Relaxed structures from a DFT study of Mg on Si's site at the 90° Shockley partial in Si (Fd-3m)

They can include metastable forms and reference structures, such as a clean host or a free molecule. Learned potentials proposed many of the starting structures, and made any amorphous part.

The defect in the dipole's cell (MgSi575, charge +2, net moment 0.2 μB), relaxed in r2SCAN:
576
Lattice="18.8602 -18.9094 0.0129 21.0645 18.9094 -0.0214 0 0 15.3992" pbc="T T T"
Si 21.819 -15.346 0.013
Si 21.73 -12.987 0.011
Si 17.278 -12.204 0.01
Si 23.917 -12.16 0.012
Si 10.546 -9.86 0.011
Si 17.257 -9.837 0.01
Si 23.898 -9.817 0.011
Si 19.486 -9.052 0.011
Si 19.527 -6.69 0.013
Si 26.134 -6.7 0.012
Si 28.347 -5.953 0.039
Si 8.262 -5.877 0.006
Si 15.075 -5.897 0.006
Si 21.758 -5.898 0.012
Si 15.178 -3.53 0.007
Si 21.877 -3.54 0.015
Si 3.678 -2.752 0.011
Si 17.455 -2.759 0.009
Si 24.115 -2.745 0.012
Si 17.757 -0.41 0.018
Si 1.067 0.4 0.012
Si 19.999 0.395 0.003
Si 20.268 2.746 0.012
Si 26.986 2.725 0.01
Si 33.971 2.714 -0.002
Si 7.334 2.791 0
Si 13.746 2.889 0.018
Si 22.514 3.546 0.015
Si 36.195 3.544 -0.011
Si 15.957 3.595 0.01
Si 16.019 5.93 0.009
Si 22.62 5.906 0.009
Si 29.345 5.851 0.025
Si 31.594 6.645 -0.005
Si 18.228 6.703 0.004
Si 24.861 6.687 0.013
Si 11.641 9.058 -0.01
Si 18.252 9.05 0.001
Si 24.894 9.054 0.003
Si 13.851 9.803 0.02
Si 20.458 9.846 -0.004
Si 27.128 9.838 0.009
Si 13.832 12.135 0.05
Si 20.424 12.203 -0.011
Si 27.105 12.214 -0.004
Si 22.632 12.997 -0.012
Si 22.533 15.357 -0.018
Si 28.408 -3.614 0.072
Si 3.335 -0.394 0.07
Si 7.624 0.429 0.07
Si 29.284 3.456 0.058
Si 30.61 -2.884 0.154
Si 13.354 0.608 0.266
Si 31.065 -0.638 0.751
Si 11.137 0.613 1.256
Si 33.301 -0.608 1.672
Si 11.726 -3.422 1.806
Si 10.576 2.863 1.761
Si 16.302 -16.145 1.923
Si 18.508 -15.345 1.932
Si 18.41 -12.987 1.932
Si 25.017 -12.959 1.922
Si 13.887 -12.252 1.932
Si 20.62 -12.198 1.933
Si 13.89 -9.859 1.926
Si 20.593 -9.84 1.933
Si 27.185 -9.823 1.911
Si 16.131 -9.061 1.937
Si 29.406 -9.109 1.931
Si 9.43 -9.034 1.938
Si 22.803 -9.043 1.937
Si 29.407 -6.791 1.945
Si 16.172 -6.684 1.941
Si 22.837 -6.691 1.939
Si 9.438 -6.629 1.926
Si 18.421 -5.907 1.939
Si 25.052 -5.91 1.935
Si 11.691 -5.821 1.867
Si 25.146 -3.558 1.945
Si 4.833 -3.527 1.94
Si 18.533 -3.543 1.945
Si 33.749 -2.897 1.92
Si 20.787 -2.751 1.938
Si 14.065 -2.702 1.911
Si 21.049 -0.397 1.936
Si 23.311 0.401 1.908
Si 37.661 0.4 1.862
Si 16.973 2.746 1.938
Si 4.066 2.764 1.928
Si 23.61 2.751 1.941
Si 32.708 3.39 1.925
Si 19.197 3.54 1.939
Si 6.22 3.608 1.903
Si 12.712 3.723 1.923
Si 32.709 5.807 1.915
Si 19.302 5.896 1.93
Si 25.979 5.889 1.938
Si 12.734 6.03 1.931
Si 14.953 6.722 1.934
Si 21.523 6.697 1.931
Si 8.338 6.763 1.864
Si 14.959 9.049 1.94
Si 28.263 9.046 1.936
Si 21.559 9.058 1.924
Si 17.157 9.835 1.925
Si 23.781 9.852 1.924
Si 17.123 12.179 1.919
Si 23.758 12.218 1.917
Si 19.311 12.987 1.912
Si 25.98 13.017 1.919
Si 19.208 15.341 1.899
Si 21.393 16.147 1.901
Si 21.047 18.503 1.892
Si 31.602 -6.034 2.011
Si 27.358 -2.785 1.977
Si 7.059 -2.702 1.952
Si 14.537 -0.375 2.013
Si 27.569 -0.423 1.957
Si 4.467 0.416 1.992
Si 16.759 0.392 1.966
Si 30.36 2.646 2.024
Si 25.891 3.516 1.951
Si 28.238 6.649 1.962
Si 31.589 -3.711 2.083
Si 6.781 -0.337 2.103
Si 29.754 0.347 2.374
Si 11.24 -0.341 3.466
Si 34.277 0.35 3.647
Si 9.465 3.678 3.696
Si 15.058 -13.004 3.85
Si 26.087 -9.074 3.843
Si 12.777 -9.025 3.843
Si 12.797 -6.626 3.823
Si 10.665 -2.647 3.754
Si 36.573 -0.416 3.76
Si 1.073 0.406 3.823
Si 33.981 2.712 3.812
Si 13.688 2.778 3.831
Si 36.203 3.539 3.822
Si 9.446 6.003 3.766
Si 31.602 6.646 3.848
Si 18.245 9.027 3.845
Si 24.908 9.075 3.848
Si 20.45 9.836 3.848
Si 27.146 9.878 3.849
Si 20.419 12.194 3.837
Si 27.146 12.268 3.841
Si 16.027 12.947 3.849
Si 22.623 12.99 3.838
Si 22.517 15.348 3.828
Si 18.114 16.146 3.823
Si 19.631 -16.143 3.857
Si 21.822 -15.343 3.864
Si 21.724 -12.99 3.859
Si 17.282 -12.21 3.856
Si 23.919 -12.196 3.857
Si 10.547 -9.86 3.858
Si 23.886 -9.852 3.858
Si 17.26 -9.844 3.857
Si 19.486 -9.059 3.859
Si 19.524 -6.698 3.861
Si 26.093 -6.746 3.858
Si 28.308 -6.046 3.859
Si 15.06 -5.869 3.864
Si 21.748 -5.905 3.863
Si 8.325 -5.796 3.86
Si 28.33 -3.739 3.876
Si 34.826 -3.617 3.863
Si 15.138 -3.492 3.873
Si 21.857 -3.548 3.865
Si 8.313 -3.381 3.851
Si 3.654 -2.76 3.854
Si 24.081 -2.758 3.866
Si 17.434 -2.746 3.873
Si 3.312 -0.402 3.856
Si 17.73 -0.396 3.933
Si 24.291 -0.401 3.865
Si 13.44 0.421 3.908
Si 19.997 0.396 3.892
Si 26.503 0.376 3.851
Si 20.271 2.748 3.866
Si 26.978 2.708 3.898
Si 7.287 2.893 3.855
Si 15.908 3.537 3.859
Si 22.516 3.547 3.863
Si 29.35 5.838 3.909
Si 16.001 5.886 3.855
Si 22.626 5.911 3.856
Si 18.213 6.676 3.854
Si 24.867 6.7 3.855
Si 11.642 6.761 3.854
Si 11.641 9.079 3.861
Si 13.862 9.796 3.87
Si 13.853 12.117 3.894
Si 30.466 -2.882 4.006
Si 29.311 3.438 3.97
Si 7.694 0.603 4.12
Si 29.891 -0.638 4.532
Si 9.9 0.603 5.122
Si 27.701 -0.615 5.584
Si 10.441 2.846 5.629
Si 11.718 -3.43 5.74
Si 33.444 -0.434 5.663
Si 37.692 0.402 5.687
Si 8.351 6.743 5.716
Si 19.225 15.343 5.747
Si 21.092 18.513 5.732
Si 16.291 -16.149 5.773
Si 18.5 -15.353 5.784
Si 18.405 -12.993 5.785
Si 25.014 -12.945 5.796
Si 13.938 -12.198 5.775
Si 20.615 -12.207 5.786
Si 13.915 -9.823 5.766
Si 20.584 -9.849 5.787
Si 27.191 -9.833 5.763
Si 22.793 -9.06 5.783
Si 29.4 -9.074 5.793
Si 9.43 -9.035 5.784
Si 16.151 -9.044 5.78
Si 29.402 -6.752 5.802
Si 16.186 -6.677 5.78
Si 22.819 -6.713 5.789
Si 9.437 -6.635 5.782
Si 31.611 -6.024 5.819
Si 18.431 -5.905 5.786
Si 25.029 -5.945 5.783
Si 11.687 -5.826 5.762
Si 25.094 -3.609 5.794
Si 4.814 -3.541 5.774
Si 18.543 -3.546 5.79
Si 27.302 -2.9 5.782
Si 20.793 -2.75 5.794
Si 33.711 -2.801 5.758
Si 7.027 -2.703 5.767
Si 14.03 -2.696 5.823
Si 21.069 -0.4 5.812
Si 4.297 0.408 5.814
Si 23.3 0.41 5.806
Si 16.961 2.742 5.793
Si 4.065 2.774 5.779
Si 23.599 2.76 5.795
Si 19.193 3.532 5.79
Si 25.868 3.54 5.796
Si 32.853 3.52 5.768
Si 6.227 3.628 5.798
Si 12.657 3.575 5.758
Si 12.702 5.92 5.765
Si 19.299 5.892 5.782
Si 25.969 5.908 5.786
Si 32.782 5.894 5.764
Si 14.922 6.667 5.777
Si 21.524 6.689 5.782
Si 28.218 6.692 5.794
Si 14.951 9 5.779
Si 21.557 9.051 5.774
Si 28.255 9.074 5.778
Si 17.152 9.802 5.767
Si 23.78 9.843 5.774
Si 17.134 12.145 5.755
Si 23.75 12.209 5.765
Si 19.315 12.984 5.759
Si 25.971 13.004 5.765
Si 21.409 16.151 5.755
Si 31.591 -3.701 5.863
Si 6.512 -0.371 5.879
Si 16.609 0.399 5.864
Si 30.633 2.691 5.864
Si 14.281 -0.337 5.956
Si 31.275 0.382 6.066
Si 9.807 -0.373 7.31
Si 34.831 -3.651 7.645
Si 10.413 -2.679 7.596
Si 36.719 -0.414 7.641
Si 26.773 0.344 7.59
Si 34.519 0.387 7.565
Si 9.46 3.671 7.588
Si 9.436 5.994 7.643
Si 19.625 -16.146 7.714
Si 21.818 -15.347 7.717
Si 15.066 -12.988 7.707
Si 21.728 -12.988 7.713
Si 17.288 -12.197 7.712
Si 23.916 -12.162 7.713
Si 10.551 -9.849 7.71
Si 17.262 -9.831 7.712
Si 23.896 -9.818 7.711
Si 12.788 -9.043 7.694
Si 19.488 -9.049 7.713
Si 26.105 -9.04 7.688
Si 12.821 -6.659 7.674
Si 19.526 -6.687 7.717
Si 26.131 -6.699 7.707
Si 8.262 -5.876 7.706
Si 15.079 -5.892 7.709
Si 21.755 -5.898 7.716
Si 28.346 -5.941 7.723
Si 28.399 -3.597 7.73
Si 8.186 -3.503 7.695
Si 15.183 -3.526 7.712
Si 21.868 -3.538 7.724
Si 3.677 -2.751 7.715
Si 17.461 -2.756 7.719
Si 24.102 -2.746 7.718
Si 17.77 -0.408 7.737
Si 24.464 -0.402 7.668
Si 1.058 0.399 7.727
Si 20.02 0.393 7.737
Si 20.271 2.745 7.72
Si 27.026 2.709 7.679
Si 34.01 2.72 7.695
Si 7.331 2.791 7.7
Si 13.745 2.888 7.719
Si 22.517 3.542 7.724
Si 29.323 3.481 7.702
Si 15.956 3.595 7.712
Si 36.22 3.556 7.692
Si 16.019 5.929 7.71
Si 22.621 5.904 7.713
Si 29.356 5.87 7.697
Si 11.642 6.734 7.685
Si 18.228 6.703 7.705
Si 24.862 6.685 7.715
Si 31.608 6.66 7.686
Si 18.252 9.05 7.7
Si 11.641 9.058 7.692
Si 24.894 9.054 7.704
Si 13.864 9.774 7.699
Si 20.458 9.848 7.697
Si 27.126 9.843 7.708
Si 13.857 12.094 7.702
Si 20.425 12.205 7.689
Si 27.103 12.218 7.695
Si 16.035 12.921 7.666
Si 22.632 13 7.691
Si 22.532 15.36 7.686
Si 18.116 16.131 7.666
Si 30.617 -2.884 7.817
Si 3.329 -0.393 7.779
Si 7.619 0.428 7.769
Si 13.353 0.607 7.968
Si 31.15 -0.615 8.199
Si 11.135 0.613 8.955
Si 33.336 -0.645 9.291
Si 11.725 -3.421 9.507
Si 10.575 2.864 9.46
Si 16.301 -16.145 9.636
Si 18.508 -15.344 9.64
Si 18.411 -12.986 9.637
Si 25.017 -12.956 9.624
Si 13.894 -12.244 9.63
Si 20.622 -12.196 9.637
Si 13.895 -9.852 9.626
Si 20.597 -9.837 9.636
Si 27.184 -9.819 9.611
Si 16.136 -9.056 9.639
Si 29.401 -9.097 9.63
Si 9.432 -9.032 9.637
Si 22.807 -9.037 9.638
Si 29.402 -6.772 9.638
Si 16.177 -6.68 9.645
Si 22.846 -6.684 9.64
Si 9.438 -6.628 9.626
Si 18.427 -5.903 9.645
Si 25.063 -5.899 9.633
Si 11.691 -5.82 9.568
Si 4.831 -3.528 9.644
Si 25.167 -3.544 9.642
Si 33.768 -2.931 9.582
Si 14.065 -2.701 9.613
Si 27.652 -0.419 9.628
Si 23.42 0.388 9.642
Si 37.665 0.401 9.611
Si 16.972 2.749 9.643
Si 23.638 2.745 9.637
Si 4.066 2.765 9.631
Si 32.728 3.407 9.605
Si 19.198 3.542 9.642
Si 25.921 3.498 9.63
Si 6.221 3.609 9.604
Si 12.711 3.723 9.623
Si 32.719 5.822 9.61
Si 19.301 5.898 9.633
Si 25.991 5.877 9.628
Si 12.733 6.031 9.632
Si 14.952 6.724 9.635
Si 21.523 6.698 9.633
Si 28.246 6.651 9.644
Si 8.338 6.765 9.565
Si 28.265 9.047 9.629
Si 14.958 9.051 9.639
Si 21.558 9.059 9.626
Si 17.156 9.836 9.623
Si 23.781 9.851 9.625
Si 17.121 12.179 9.614
Si 23.756 12.217 9.619
Si 19.31 12.984 9.614
Si 25.98 13.015 9.622
Si 19.208 15.336 9.599
Si 21.392 16.146 9.61
Si 21.05 18.502 9.627
Si 31.628 -6.117 9.653
Si 31.632 -3.816 9.689
Si 18.545 -3.538 9.655
Si 27.386 -2.772 9.653
Si 7.057 -2.702 9.653
Si 20.804 -2.746 9.654
Si 14.536 -0.374 9.716
Si 21.119 -0.398 9.66
Si 4.466 0.417 9.697
Si 16.756 0.396 9.673
Si 29.813 0.43 9.728
Si 30.382 2.717 9.671
Si 6.781 -0.337 9.805
Si 11.236 -0.341 11.164
Si 34.168 0.308 11.39
Si 9.466 3.68 11.396
Si 26.101 -9.051 11.543
Si 12.776 -9.026 11.543
Si 12.797 -6.627 11.524
Si 10.663 -2.647 11.454
Mg 31.335 -0.529 11.509
Si 36.523 -0.446 11.487
Si 1.082 0.408 11.541
Si 33.937 2.69 11.521
Si 13.686 2.779 11.53
Si 36.176 3.521 11.528
Si 9.445 6.005 11.466
Si 31.601 6.646 11.544
Si 24.876 6.692 11.548
Si 18.24 9.033 11.547
Si 24.912 9.068 11.545
Si 20.447 9.836 11.549
Si 27.15 9.869 11.549
Si 20.414 12.194 11.541
Si 27.148 12.261 11.542
Si 16.02 12.936 11.548
Si 22.621 12.988 11.541
Si 22.514 15.345 11.533
Si 18.102 16.128 11.527
Si 19.635 -16.14 11.563
Si 21.825 -15.337 11.567
Si 15.042 -13.017 11.553
Si 21.73 -12.983 11.561
Si 17.272 -12.217 11.559
Si 23.926 -12.184 11.558
Si 10.548 -9.86 11.558
Si 17.259 -9.848 11.559
Si 23.898 -9.835 11.559
Si 19.488 -9.057 11.56
Si 19.537 -6.694 11.564
Si 26.121 -6.713 11.557
Si 28.331 -5.982 11.561
Si 15.06 -5.869 11.565
Si 21.767 -5.894 11.566
Si 8.325 -5.798 11.56
Si 28.398 -3.646 11.57
Si 34.813 -3.632 11.552
Si 15.138 -3.492 11.574
Si 21.897 -3.536 11.574
Si 8.312 -3.383 11.551
Si 30.594 -3.005 11.59
Si 3.652 -2.761 11.559
Si 17.434 -2.744 11.574
Si 24.138 -2.739 11.579
Si 3.318 -0.402 11.566
Si 17.74 -0.396 11.631
Si 24.475 -0.396 11.609
Si 13.434 0.422 11.606
Si 20.014 0.395 11.587
Si 26.775 0.371 11.642
Si 20.281 2.748 11.563
Si 27.009 2.727 11.591
Si 7.289 2.894 11.555
Si 15.905 3.545 11.561
Si 22.53 3.543 11.555
Si 29.31 3.46 11.639
Si 15.996 5.896 11.56
Si 22.632 5.908 11.552
Si 29.353 5.852 11.596
Si 18.21 6.682 11.554
Si 11.64 6.765 11.553
Si 11.637 9.087 11.558
Si 13.86 9.796 11.573
Si 13.842 12.119 11.593
Si 7.698 0.604 11.819
Si 9.903 0.605 12.822
Si 10.443 2.848 13.329
Si 11.715 -3.432 13.439
Si 33.212 -0.527 13.433
Si 37.657 0.396 13.39
Si 8.353 6.746 13.415
Si 21.074 18.508 13.433
Si 16.278 -16.152 13.474
Si 18.493 -15.353 13.484
Si 18.405 -12.991 13.485
Si 25.017 -12.942 13.496
Si 13.905 -12.232 13.477
Si 20.618 -12.198 13.486
Si 13.899 -9.846 13.466
Si 20.597 -9.837 13.486
Si 27.192 -9.829 13.463
Si 16.139 -9.058 13.48
Si 29.397 -9.069 13.491
Si 9.429 -9.04 13.484
Si 22.81 -9.036 13.483
Si 16.182 -6.686 13.479
Si 22.857 -6.679 13.49
Si 29.394 -6.742 13.502
Si 9.436 -6.639 13.482
Si 31.602 -6.033 13.534
Si 18.43 -5.909 13.484
Si 25.079 -5.889 13.487
Si 11.685 -5.828 13.462
Si 4.817 -3.545 13.474
Si 18.548 -3.549 13.485
Si 25.205 -3.533 13.5
Si 20.802 -2.75 13.488
Si 27.453 -2.778 13.518
Si 33.708 -2.845 13.472
Si 7.029 -2.704 13.466
Si 14.026 -2.696 13.52
Si 28.012 -0.471 13.529
Si 21.094 -0.4 13.497
Si 4.31 0.411 13.514
Si 23.34 0.405 13.487
Si 16.96 2.743 13.488
Si 4.071 2.776 13.478
Si 23.609 2.758 13.49
Si 32.776 3.447 13.478
Si 19.194 3.535 13.482
Si 25.877 3.541 13.493
Si 6.231 3.631 13.498
Si 12.657 3.578 13.456
Si 32.737 5.846 13.467
Si 12.702 5.923 13.464
Si 19.299 5.895 13.479
Si 25.971 5.906 13.485
Si 14.917 6.681 13.484
Si 21.525 6.688 13.477
Si 28.225 6.676 13.501
Si 14.941 9.02 13.495
Si 21.558 9.05 13.472
Si 28.257 9.061 13.482
Si 17.146 9.807 13.472
Si 23.782 9.838 13.471
Si 17.121 12.15 13.464
Si 23.752 12.204 13.463
Si 19.306 12.981 13.463
Si 25.973 13 13.464
Si 19.21 15.338 13.455
Si 21.396 16.147 13.457
Si 31.579 -3.707 13.572
Si 6.52 -0.371 13.579
Si 16.6 0.401 13.552
Si 30.506 2.647 13.57
Si 14.274 -0.337 13.65
Si 30.529 0.275 14.01
Si 9.811 -0.373 15.01
Si 10.413 -2.679 15.296
Si 36.632 -0.424 15.312
Si 26.726 0.37 15.347
Si 34.382 0.373 15.26
Si 9.462 3.672 15.288
Si 9.437 5.995 15.343
Si 19.627 -16.146 15.407
Si 15.052 -12.999 15.405
Si 12.782 -9.052 15.393
Si 26.105 -9.04 15.389
Si 12.817 -6.665 15.372
Si 34.807 -3.653 15.384
Si 8.187 -3.504 15.394
Si 24.431 -0.4 15.386
Si 11.643 6.734 15.382
Si 16.022 12.922 15.382
Si 18.094 16.131 15.372
